Relaxed structures: Cmmm Ta5B6(111) on I4/mmm ZrH2(101)

2 cells of Ta5B6(111) on 10 of ZrH2(101), with [10-1] along [3-1-3]; the film is strained by +0.9% and −4.6% in the plane and +0.6% along its normal. The learned potential PET-MAD placed the film on the substrate, for up to three pairs of terminations. DFT then relaxed up to 6 Å on each side of the interface, with the rest of the substrate held and the rest of the film rigid, and the same atoms of each slab alone.

The interface (72 B, 80 H, 60 Ta and 40 Zr atoms), relaxed in r2SCAN+rVV10:
252
Lattice="-6.2946 5.9639 0 -10.3555 -5.9639 0 0 0 38.4" pbc="T T F"
H -9.425 -4.475 7.153
H -14.238 -1.493 7.153
H -10.908 -1.493 7.153
H -7.578 -1.493 7.153
H -4.248 -1.493 7.153
H -12.39 1.489 7.153
H -9.06 1.489 7.153
H -5.73 1.489 7.153
H -2.4 1.489 7.153
H -7.212 4.471 7.153
Zr -11.059 -3.468 8.018
Zr -7.729 -3.468 8.018
Zr -15.871 -0.486 8.018
Zr -12.541 -0.486 8.018
Zr -9.211 -0.486 8.018
Zr -5.881 -0.486 8.018
Zr -2.551 -0.486 8.018
Zr -10.693 2.496 8.018
Zr -7.363 2.496 8.018
Zr -4.033 2.496 8.018
H -12.739 -2.429 8.677
H -9.409 -2.429 8.677
H -6.079 -2.429 8.677
H -14.221 0.552 8.677
H -10.891 0.552 8.677
H -7.561 0.552 8.677
H -4.231 0.552 8.677
H -0.901 0.552 8.677
H -9.043 3.534 8.677
H -5.713 3.534 8.677
H -11.285 -3.33 10.046
H -7.955 -3.33 10.046
H -16.097 -0.348 10.046
H -12.767 -0.348 10.046
H -9.437 -0.348 10.046
H -6.107 -0.348 10.046
H -2.777 -0.348 10.046
H -10.92 2.634 10.046
H -7.59 2.634 10.046
H -4.259 2.634 10.046
Zr -12.958 -2.292 10.804
Zr -9.628 -2.292 10.804
Zr -6.298 -2.292 10.804
Zr -14.44 0.69 10.804
Zr -11.11 0.69 10.804
Zr -7.78 0.69 10.804
Zr -4.45 0.69 10.804
Zr -1.12 0.69 10.804
Zr -9.262 3.672 10.804
Zr -5.932 3.672 10.804
H -9.809 -4.243 11.486
H -14.621 -1.261 11.486
H -11.291 -1.261 11.486
H -7.961 -1.261 11.486
H -4.631 -1.261 11.486
H -12.774 1.721 11.486
H -9.444 1.721 11.486
H -6.114 1.721 11.486
H -2.784 1.721 11.486
H -7.596 4.703 11.486
H -1.234 0.768 12.849
H -6.069 3.721 12.84
H -13.061 -2.183 12.863
H -9.777 -2.15 12.902
H -6.493 -2.204 12.894
H -14.593 0.815 12.875
H -11.292 0.792 12.905
H -7.976 0.756 12.897
H -4.593 0.774 12.855
H -9.448 3.727 12.87
Zr -14.74 -1.158 13.509
Zr -4.838 -1.17 13.548
Zr -6.286 1.758 13.547
Zr -2.883 1.82 13.513
Zr -7.738 4.741 13.497
Zr -9.96 -4.096 13.563
Zr -9.644 1.783 13.636
Zr -8.134 -1.153 13.688
Zr -11.459 -1.124 13.656
Zr -12.957 1.818 13.655
H -3.081 -0.164 14.089
H -16.402 -0.148 14.111
H -4.556 2.81 14.075
H -11.609 -3.096 14.292
H -13.124 -0.144 14.267
H -11.274 2.844 14.336
H -7.928 2.777 14.254
H -8.296 -3.126 14.384
H -9.782 -0.15 14.422
H -6.438 -0.155 14.376
H -14.818 -1.294 15.474
H -2.952 1.815 15.533
H -7.67 4.711 15.491
H -10.04 -4.051 15.64
H -4.879 -1.12 15.644
H -6.412 1.779 15.612
H -9.805 1.762 15.723
H -8.133 -1.105 15.764
H -12.99 1.802 15.796
H -11.605 -0.979 15.91
Zr -2.975 -0.274 16.148
Zr -4.708 2.772 16.118
Zr -16.251 -0.135 16.154
H -14.625 0.9 16.45
Zr -8.108 2.805 16.357
Zr -11.771 -3.03 16.454
Zr -11.484 2.942 16.467
Zr -8.378 -3.101 16.556
H -6.343 3.888 16.649
Zr -9.758 -0.191 16.693
Zr -6.349 -0.035 16.663
H -9.721 3.836 16.651
H -4.483 0.841 16.789
H -1.272 0.869 16.77
H -13.526 -1.936 16.893
H -10.05 -2.148 17.116
H -6.828 -1.912 17.214
H -8.094 0.958 17.242
H -11.179 1.084 17.334
Zr -13.12 0.312 17.508
B -5.739 2.002 18.357
B -2.5 -0.958 18.473
Ta -3.65 1.038 18.54
Ta -6.724 4.057 18.517
Ta -11.189 -5.133 18.659
Ta -14.27 -2.167 18.662
B -15.366 -0.13 18.689
B -12.22 -3.161 18.829
B -6.513 -3.5 18.928
Ta -7.543 -1.436 19.052
B -9.592 -0.445 19.131
Ta -10.672 1.568 19.141
Ta -4.676 -1.591 19.243
B -5.803 0.414 19.215
Ta -7.886 1.34 19.242
B -8.863 3.409 19.263
B -13.979 -0.253 19.845
B -10.819 -3.237 19.877
Ta -8.651 -4.093 19.997
B -9.592 -1.968 19.992
Ta -11.779 -1.113 20.023
B -12.739 1.023 19.963
B -4.35 0.343 20.639
B -7.52 3.308 20.617
Ta -2.249 -0.594 20.731
Ta -5.413 2.369 20.687
Ta -2.573 2.194 20.927
Ta -5.705 5.177 20.876
B -10.824 -4.71 20.986
B -13.973 -1.734 20.959
Ta -6.17 -3.021 21.343
B -8.264 -2.064 21.284
B -11.406 0.929 21.291
Ta -9.312 -0.032 21.395
Ta -6.484 -0.238 21.509
Ta -9.632 2.758 21.549
B -4.394 -1.184 21.604
B -7.545 1.796 21.612
B -9.484 -4.832 22.168
B -12.637 -1.848 22.172
Ta -13.579 0.286 22.243
B -8.239 -3.537 22.323
Ta -10.434 -2.695 22.266
B -11.387 -0.55 22.332
B -2.998 -1.251 22.896
B -6.149 1.727 22.878
Ta -4.05 0.785 22.959
Ta -7.189 3.77 22.96
Ta -4.36 3.583 23.142
B -12.616 -3.323 23.229
B -15.761 -0.344 23.217
Ta -1.209 0.599 23.155
B -6.905 -3.655 23.562
Ta -7.959 -1.63 23.648
B -10.055 -0.674 23.58
Ta -11.112 1.353 23.649
Ta -5.121 -1.827 23.833
Ta -8.268 1.155 23.833
B -6.17 0.206 23.906
B -9.317 3.188 23.906
B -11.278 -3.449 24.438
B -14.425 -0.467 24.438
Ta -9.085 -4.289 24.529
Ta -12.233 -1.307 24.529
B -10.04 -2.148 24.617
B -13.187 0.834 24.617
B -4.793 0.161 25.149
B -7.941 3.143 25.149
Ta -2.695 -0.788 25.223
Ta -5.842 2.194 25.223
Ta -3.001 1.989 25.4
Ta -6.149 4.971 25.4
B -11.27 -4.935 25.475
B -14.418 -1.953 25.475
B -8.703 -2.251 25.85
B -11.85 0.731 25.85
Ta -6.616 -3.212 25.926
Ta -9.763 -0.23 25.926
Ta -6.923 -0.435 26.103
Ta -10.07 2.547 26.103
B -4.817 -1.376 26.167
B -7.965 1.606 26.167
B -9.931 -5.038 26.689
B -13.078 -2.056 26.689
Ta -10.884 -2.898 26.782
Ta -14.031 0.084 26.782
B -8.689 -3.741 26.866
B -11.836 -0.759 26.866
B -3.437 -1.448 27.426
B -6.585 1.534 27.426
Ta -4.489 0.585 27.498
Ta -7.636 3.567 27.498
Ta -1.651 0.391 27.671
B -2.712 2.42 27.747
Ta -4.798 3.373 27.671
B -5.86 5.402 27.747
B -7.343 -3.852 28.111
B -10.49 -0.87 28.111
Ta -8.394 -1.826 28.191
Ta -11.542 1.156 28.191
Ta -5.562 -2.031 28.338
Ta -8.709 0.95 28.338
B -6.607 0.003 28.443
B -9.754 2.985 28.443
B -11.716 -3.664 28.945
B -14.863 -0.682 28.945
Ta -9.522 -4.489 28.988
Ta -12.669 -1.507 28.988
B -10.463 -2.359 29.118
B -13.611 0.623 29.118
Ta -3.134 -1.016 29.727
Ta -6.281 1.966 29.727
B -5.21 -0.045 29.852
Ta -3.434 1.788 29.898
B -8.357 2.936 29.852
Ta -6.582 4.77 29.898
B -1.403 0.777 30.165
B -4.55 3.759 30.165
Ta -7.028 -3.417 30.395
Ta -10.175 -0.435 30.395
B -9.099 -2.427 30.544
B -12.246 0.555 30.544
B -5.283 -1.64 30.63
Ta -7.344 -0.63 30.587
B -8.43 1.342 30.63
Ta -10.491 2.352 30.587
B -10.298 -5.215 31.138
Ta -11.301 -3.09 31.14
B -13.445 -2.233 31.138
Ta -14.449 -0.108 31.14
B -9.128 -3.993 31.305
B -12.275 -1.011 31.305

The strained slab of Cmmm Ta5B6(111) alone (72 B and 60 Ta atoms), relaxed in r2SCAN+rVV10:
132
Lattice="-6.2946 5.9639 0 -10.3555 -5.9639 0 0 0 25.92" pbc="T T F"
B -2.593 -1.034 6.484
B -5.74 1.948 6.484
Ta -3.63 0.95 6.569
Ta -6.777 3.931 6.569
Ta -0.825 0.721 6.746
Ta -3.973 3.703 6.746
B -12.274 -3.197 6.797
B -15.421 -0.215 6.797
B -6.458 -3.439 7.177
Ta -7.519 -1.466 7.245
B -9.605 -0.458 7.177
B -5.809 0.341 7.161
Ta -10.666 1.516 7.245
B -8.956 3.323 7.162
Ta -4.705 -1.645 7.44
Ta -7.852 1.337 7.44
B -10.833 -3.274 7.8
B -13.98 -0.292 7.8
B -9.607 -2.005 7.964
B -12.754 0.977 7.964
Ta -8.659 -4.14 8.078
Ta -11.806 -1.158 8.078
B -4.342 0.309 8.721
B -7.489 3.291 8.721
Ta -2.256 -0.649 8.797
Ta -5.403 2.333 8.797
B -10.849 -4.763 9.012
B -13.997 -1.782 9.012
Ta -2.588 2.132 8.977
Ta -5.735 5.114 8.977
B -8.275 -2.106 9.373
B -11.422 0.876 9.373
Ta -6.167 -3.061 9.485
Ta -9.314 -0.079 9.485
Ta -6.48 -0.278 9.638
Ta -9.627 2.704 9.638
B -4.386 -1.222 9.726
B -7.534 1.76 9.726
B -9.493 -4.882 10.229
B -12.64 -1.901 10.229
Ta -10.441 -2.749 10.328
Ta -13.588 0.233 10.328
B -8.248 -3.588 10.399
B -11.395 -0.606 10.399
B -2.995 -1.297 10.976
B -6.142 1.685 10.976
Ta -4.038 0.742 11.05
Ta -7.186 3.724 11.05
Ta -1.207 0.556 11.231
Ta -4.354 3.538 11.231
B -12.621 -3.373 11.298
B -15.768 -0.391 11.298
B -6.914 -3.707 11.662
Ta -7.96 -1.679 11.74
B -10.062 -0.725 11.662
Ta -11.107 1.303 11.74
Ta -5.121 -1.873 11.921
Ta -8.268 1.109 11.921
B -6.17 0.159 11.995
B -9.317 3.141 11.995
B -11.278 -3.495 12.526
B -14.425 -0.513 12.526
Ta -9.086 -4.336 12.617
Ta -12.233 -1.354 12.617
B -10.04 -2.194 12.705
B -13.187 0.788 12.705
B -4.793 0.115 13.237
B -7.941 3.097 13.237
Ta -2.695 -0.835 13.312
Ta -5.843 2.147 13.312
Ta -3.001 1.943 13.489
Ta -6.149 4.925 13.489
B -11.27 -4.981 13.564
B -14.418 -1.999 13.564
B -8.703 -2.298 13.938
B -11.85 0.684 13.938
Ta -6.616 -3.258 14.014
Ta -9.763 -0.277 14.014
Ta -6.923 -0.481 14.191
Ta -10.07 2.501 14.191
B -4.818 -1.422 14.255
B -7.965 1.56 14.255
B -9.931 -5.084 14.778
B -13.078 -2.102 14.778
Ta -10.884 -2.944 14.87
Ta -14.032 0.038 14.87
B -8.689 -3.787 14.954
B -11.836 -0.805 14.954
B -3.437 -1.494 15.514
B -6.585 1.488 15.514
Ta -4.489 0.539 15.586
Ta -7.637 3.521 15.586
Ta -1.651 0.344 15.759
B -2.713 2.373 15.835
Ta -4.798 3.326 15.759
B -5.86 5.355 15.835
B -7.343 -3.898 16.2
B -10.49 -0.916 16.2
Ta -8.394 -1.872 16.279
Ta -11.542 1.11 16.279
Ta -5.562 -2.078 16.426
Ta -8.709 0.904 16.426
B -6.607 -0.043 16.531
B -9.754 2.939 16.531
B -11.716 -3.71 17.033
B -14.863 -0.728 17.033
Ta -9.522 -4.535 17.076
Ta -12.669 -1.553 17.076
B -10.463 -2.406 17.207
B -13.611 0.576 17.207
Ta -3.134 -1.062 17.815
Ta -6.281 1.92 17.815
B -5.21 -0.092 17.941
B -8.358 2.89 17.941
Ta -3.434 1.741 17.986
Ta -6.582 4.723 17.986
B -1.403 0.731 18.254
B -4.55 3.712 18.254
Ta -7.028 -3.463 18.484
Ta -10.175 -0.481 18.484
B -9.099 -2.473 18.632
B -12.246 0.508 18.632
B -5.283 -1.686 18.718
Ta -7.344 -0.676 18.675
B -8.43 1.296 18.718
Ta -10.491 2.306 18.675
B -10.298 -5.261 19.226
Ta -11.301 -3.137 19.229
B -13.446 -2.279 19.226
Ta -14.449 -0.155 19.229
B -9.128 -4.039 19.393
B -12.275 -1.057 19.393

The interface (72 B, 80 H, 60 Ta and 40 Zr atoms), relaxed in r2SCAN+rVV10:
252
Lattice="-6.2946 5.9639 0 -10.3555 -5.9639 0 0 0 38.4" pbc="T T F"
H -9.425 -4.475 7.252
H -14.238 -1.493 7.252
H -10.908 -1.493 7.252
H -7.578 -1.493 7.252
H -4.248 -1.493 7.252
H -12.39 1.489 7.252
H -9.06 1.489 7.252
H -5.73 1.489 7.252
H -2.4 1.489 7.252
H -7.212 4.471 7.252
Zr -11.059 -3.468 8.117
Zr -7.729 -3.468 8.117
Zr -15.871 -0.486 8.117
Zr -12.541 -0.486 8.117
Zr -9.211 -0.486 8.117
Zr -5.881 -0.486 8.117
Zr -2.551 -0.486 8.117
Zr -10.693 2.496 8.117
Zr -7.363 2.496 8.117
Zr -4.033 2.496 8.117
H -12.739 -2.429 8.777
H -9.409 -2.429 8.777
H -6.079 -2.429 8.777
H -14.221 0.552 8.777
H -10.891 0.552 8.777
H -7.561 0.552 8.777
H -4.231 0.552 8.777
H -0.901 0.552 8.777
H -9.043 3.534 8.777
H -5.713 3.534 8.777
H -11.285 -3.33 10.145
H -7.955 -3.33 10.145
H -16.097 -0.348 10.145
H -12.767 -0.348 10.145
H -9.437 -0.348 10.145
H -6.107 -0.348 10.145
H -2.777 -0.348 10.145
H -10.92 2.634 10.145
H -7.59 2.634 10.145
H -4.259 2.634 10.145
Zr -12.958 -2.292 10.903
Zr -9.628 -2.292 10.903
Zr -6.298 -2.292 10.903
Zr -14.44 0.69 10.903
Zr -11.11 0.69 10.903
Zr -7.78 0.69 10.903
Zr -4.45 0.69 10.903
Zr -1.12 0.69 10.903
Zr -9.262 3.672 10.903
Zr -5.932 3.672 10.903
H -9.809 -4.243 11.585
H -14.621 -1.261 11.585
H -11.291 -1.261 11.585
H -7.961 -1.261 11.585
H -4.631 -1.261 11.585
H -12.774 1.721 11.585
H -9.444 1.721 11.585
H -6.114 1.721 11.585
H -2.784 1.721 11.585
H -7.596 4.703 11.585
H -1.284 0.782 12.944
H -13.078 -2.213 12.967
H -6.483 -2.189 12.984
H -9.806 -2.147 12.983
H -7.985 0.748 12.992
H -14.595 0.779 12.973
H -11.301 0.813 12.994
H -4.625 0.754 12.973
H -9.476 3.726 12.973
H -6.105 3.727 12.956
Zr -9.978 -4.096 13.61
Zr -14.749 -1.208 13.618
Zr -2.944 1.785 13.646
Zr -7.822 4.783 13.592
Zr -4.826 -1.175 13.709
Zr -11.471 -1.092 13.717
Zr -6.316 1.747 13.664
Zr -12.966 1.835 13.7
Zr -9.645 1.78 13.722
Zr -8.169 -1.167 13.754
H -16.431 -0.144 14.086
H -11.621 -3.095 14.266
H -7.947 2.81 14.346
H -4.607 2.771 14.284
H -6.472 -0.188 14.43
H -3.122 -0.164 14.403
H -11.278 2.822 14.408
H -8.319 -3.13 14.467
H -13.116 -0.118 14.485
H -9.794 -0.148 14.459
H -10.044 -4.071 15.644
H -14.766 -1.341 15.607
H -6.527 1.671 15.734
H -3.051 1.809 15.69
H -7.905 4.775 15.676
H -4.83 -1.15 15.76
H -13.017 1.885 15.813
H -8.299 -1.097 15.938
H -11.499 -0.993 15.904
H -9.767 1.681 15.855
Zr -16.32 -0.24 16.086
H -14.697 0.91 16.273
Zr -4.865 2.725 16.338
Zr -11.719 -3.042 16.351
Zr -8.216 2.838 16.438
H -6.445 3.778 16.355
Zr -11.364 2.838 16.515
Zr -6.47 -0.274 16.637
Zr -3.051 -0.106 16.617
Zr -8.48 -3.097 16.678
H -13.419 -2.009 16.748
H -1.214 0.837 16.738
Zr -13.055 0.056 16.833
H -10.087 -2.056 17.048
H -6.722 -2.199 17.062
H -3.508 -1.985 17.165
Zr -9.868 -0.012 17.191
H -4.825 0.83 17.183
H -7.994 0.926 17.224
H -11.585 1.138 17.617
B -2.605 1.697 18.337
B -5.704 4.631 18.339
Ta -10.8 -5.147 18.53
B -14.921 -0.061 18.479
Ta -13.893 -2.189 18.574
B -11.754 -3.092 18.664
B -9.576 2.217 18.784
Ta -4.318 -1.667 18.962
B -6.361 -0.688 19.036
Ta -7.483 1.31 19.046
B -2.611 0.131 19.167
Ta -4.694 1.089 19.195
B -5.722 3.107 19.168
Ta -7.782 4.11 19.198
B -13.456 -0.114 19.511
B -10.304 -3.139 19.591
Ta -8.24 -4.097 19.72
Ta -11.41 -1.128 19.682
B -9.636 0.681 19.721
Ta -11.723 1.654 19.725
B -6.438 -2.268 19.831
Ta -8.543 -1.332 19.783
B -1.224 0.034 20.542
Ta -15.659 -0.816 20.642
B -4.394 3 20.557
B -10.321 -4.617 20.738
Ta -12.547 -3.826 20.671
B -13.479 -1.633 20.727
B -5.083 -2.361 21.151
B -8.228 0.631 21.162
Ta -9.29 2.648 21.202
Ta -6.125 -0.307 21.287
Ta -3.307 -0.511 21.434
B -4.371 1.519 21.541
Ta -6.455 2.489 21.462
B -7.501 4.508 21.52
B -8.97 -4.738 21.898
B -12.123 -1.76 21.885
Ta -10.039 -2.711 21.978
Ta -13.177 0.272 21.968
Ta -7.197 -2.907 22.111
Ta -10.345 0.073 22.093
B -8.271 -0.889 22.166
B -11.411 2.095 22.162
B -3.021 1.408 22.787
B -6.161 4.399 22.777
Ta -0.816 0.573 22.871
Ta -3.96 3.558 22.873
B -12.12 -3.243 22.962
B -15.264 -0.257 22.953
B -10.02 2.027 23.442
Ta -4.771 -1.905 23.527
B -6.874 -0.956 23.465
Ta -7.926 1.083 23.525
Ta -5.092 0.882 23.724
Ta -8.239 3.865 23.705
B -2.99 -0.071 23.789
B -6.137 2.911 23.789
Ta -8.691 -4.313 24.239
B -10.778 -3.352 24.163
Ta -11.839 -1.331 24.239
B -13.925 -0.37 24.163
Ta -8.998 -1.535 24.416
Ta -12.146 1.447 24.416
B -6.9 -2.484 24.489
B -10.047 0.498 24.489
B -1.652 -0.175 25.021
B -4.8 2.807 25.021
Ta -2.607 1.966 25.112
Ta -5.754 4.948 25.112
B -10.77 -4.838 25.2
B -13.917 -1.856 25.2
B -5.523 -2.529 25.732
B -8.67 0.453 25.732
Ta -6.572 -0.496 25.806
Ta -9.72 2.486 25.806
Ta -3.731 -0.701 25.984
Ta -6.878 2.281 25.984
B -4.792 1.321 26.058
B -7.939 4.303 26.058
B -9.432 -4.957 26.419
B -12.579 -1.975 26.419
Ta -10.489 -2.929 26.494
Ta -13.637 0.053 26.494
Ta -7.647 -3.121 26.666
B -8.695 -1.084 26.746
Ta -10.794 -0.139 26.666
B -11.842 1.898 26.746
B -3.45 1.214 27.299
B -6.598 4.196 27.299
Ta -1.257 0.369 27.39
Ta -4.404 3.352 27.39
B -12.565 -3.458 27.471
B -15.712 -0.476 27.471
B -7.312 -1.155 27.999
B -10.459 1.827 27.999
Ta -5.213 -2.101 28.074
Ta -8.36 0.881 28.074
Ta -5.524 0.678 28.224
Ta -8.671 3.66 28.224
B -3.42 -0.276 28.333
B -6.567 2.706 28.333
Ta -9.109 -4.517 28.734
B -11.209 -3.584 28.69
Ta -12.256 -1.535 28.734
B -14.356 -0.602 28.69
Ta -9.443 -1.746 28.907
Ta -12.59 1.236 28.907
B -7.339 -2.69 29.009
B -10.486 0.292 29.009
Ta -3.035 1.763 29.589
Ta -6.182 4.745 29.589
B -2.098 -0.38 29.732
B -5.246 2.602 29.732
B -11.217 -5.07 29.893
B -14.365 -2.088 29.893
Ta -6.998 -0.719 30.286
Ta -10.145 2.262 30.286
B -5.932 -2.737 30.423
B -9.079 0.245 30.423
Ta -4.186 -0.913 30.465
B -5.253 1.055 30.536
Ta -7.333 2.069 30.465
B -8.4 4.037 30.536
B -9.776 -5.119 30.909
B -12.923 -2.137 30.909
Ta -10.883 -3.107 30.963
Ta -14.03 -0.125 30.963
Ta -8.072 -3.333 31.145
Ta -11.219 -0.351 31.145
B -9.159 -1.355 31.204
B -12.307 1.627 31.204

The strained slab of Cmmm Ta5B6(111) alone (72 B and 60 Ta atoms), relaxed in r2SCAN+rVV10:
132
Lattice="-6.2946 5.9639 0 -10.3555 -5.9639 0 0 0 25.92" pbc="T T F"
B -2.602 1.611 6.479
B -5.749 4.593 6.479
B -11.788 -3.135 6.641
B -14.935 -0.153 6.641
Ta -10.806 -5.253 6.718
Ta -13.953 -2.271 6.718
B -2.706 -0.017 6.958
B -5.853 2.965 6.958
Ta -4.381 -1.754 7.223
B -6.461 -0.758 7.17
Ta -7.528 1.227 7.223
B -9.608 2.224 7.17
B -10.231 -3.047 7.363
B -13.378 -0.065 7.363
Ta -4.693 1.058 7.413
Ta -7.84 4.04 7.413
Ta -8.326 -4.184 7.893
B -6.545 -2.354 7.901
Ta -11.473 -1.202 7.893
B -9.692 0.628 7.901
Ta -8.604 -1.376 8.07
Ta -11.751 1.606 8.07
B -1.234 -0.036 8.732
B -4.382 2.946 8.732
Ta -12.546 -3.884 8.848
Ta -15.693 -0.902 8.848
B -10.364 -4.715 8.899
B -13.511 -1.733 8.899
B -5.097 -2.404 9.372
B -8.245 0.578 9.372
Ta -6.15 -0.378 9.466
Ta -9.297 2.604 9.466
Ta -3.316 -0.582 9.632
Ta -6.464 2.4 9.632
B -4.361 1.448 9.71
B -7.508 4.43 9.71
B -8.995 -4.828 10.067
B -12.143 -1.846 10.067
Ta -10.053 -2.791 10.15
Ta -13.201 0.191 10.15
Ta -7.218 -2.983 10.307
Ta -10.365 -0.001 10.307
B -8.274 -0.947 10.379
B -11.421 2.035 10.379
Ta -0.823 0.495 11.049
B -3.028 1.336 10.967
Ta -3.97 3.477 11.049
B -6.175 4.318 10.967
B -12.131 -3.319 11.143
B -15.278 -0.337 11.143
Ta -4.784 -1.971 11.72
B -6.89 -1.029 11.652
Ta -7.931 1.011 11.72
B -10.037 1.953 11.652
Ta -5.098 0.814 11.907
Ta -8.245 3.796 11.907
B -3.002 -0.143 11.978
B -6.149 2.839 11.978
Ta -8.704 -4.385 12.429
B -10.79 -3.424 12.352
Ta -11.851 -1.403 12.429
B -13.938 -0.442 12.352
Ta -9.01 -1.607 12.606
Ta -12.158 1.375 12.606
B -6.912 -2.556 12.679
B -10.059 0.426 12.679
B -1.665 -0.247 13.211
B -4.812 2.735 13.211
Ta -2.619 1.894 13.301
Ta -5.766 4.876 13.301
B -10.782 -4.91 13.39
B -13.929 -1.928 13.39
B -5.535 -2.601 13.921
B -8.682 0.381 13.921
Ta -6.584 -0.568 13.996
Ta -9.732 2.414 13.996
Ta -3.743 -0.773 14.173
B -4.804 1.249 14.248
Ta -6.891 2.209 14.173
B -7.951 4.231 14.248
B -9.444 -5.029 14.609
B -12.592 -2.047 14.609
Ta -10.501 -3.001 14.684
Ta -13.649 -0.019 14.684
Ta -7.659 -3.193 14.856
B -8.707 -1.156 14.935
Ta -10.807 -0.211 14.856
B -11.854 1.826 14.935
B -3.463 1.142 15.489
B -6.61 4.124 15.489
Ta -1.269 0.297 15.58
Ta -4.417 3.28 15.58
B -12.577 -3.53 15.661
B -15.724 -0.548 15.661
B -7.324 -1.227 16.189
B -10.471 1.755 16.189
Ta -5.225 -2.173 16.264
Ta -8.372 0.809 16.264
Ta -5.536 0.606 16.414
Ta -8.683 3.588 16.414
B -3.432 -0.348 16.523
B -6.579 2.634 16.523
Ta -9.121 -4.589 16.924
B -11.221 -3.656 16.88
Ta -12.269 -1.607 16.924
B -14.368 -0.674 16.88
Ta -9.455 -1.818 17.097
Ta -12.602 1.164 17.097
B -7.351 -2.762 17.199
B -10.499 0.22 17.199
Ta -3.047 1.691 17.779
Ta -6.195 4.673 17.779
B -2.111 -0.452 17.921
B -5.258 2.53 17.921
B -0.874 0.822 18.082
B -4.021 3.804 18.082
Ta -7.01 -0.791 18.476
Ta -10.158 2.191 18.476
B -5.944 -2.809 18.612
B -9.091 0.173 18.612
Ta -4.198 -0.985 18.655
B -5.265 0.983 18.726
Ta -7.345 1.997 18.655
B -8.412 3.964 18.726
B -9.788 -5.191 19.098
B -12.935 -2.209 19.098
Ta -10.895 -3.179 19.153
Ta -14.043 -0.197 19.153
Ta -8.084 -3.405 19.334
Ta -11.231 -0.423 19.334
B -9.172 -1.427 19.394
B -12.319 1.555 19.394
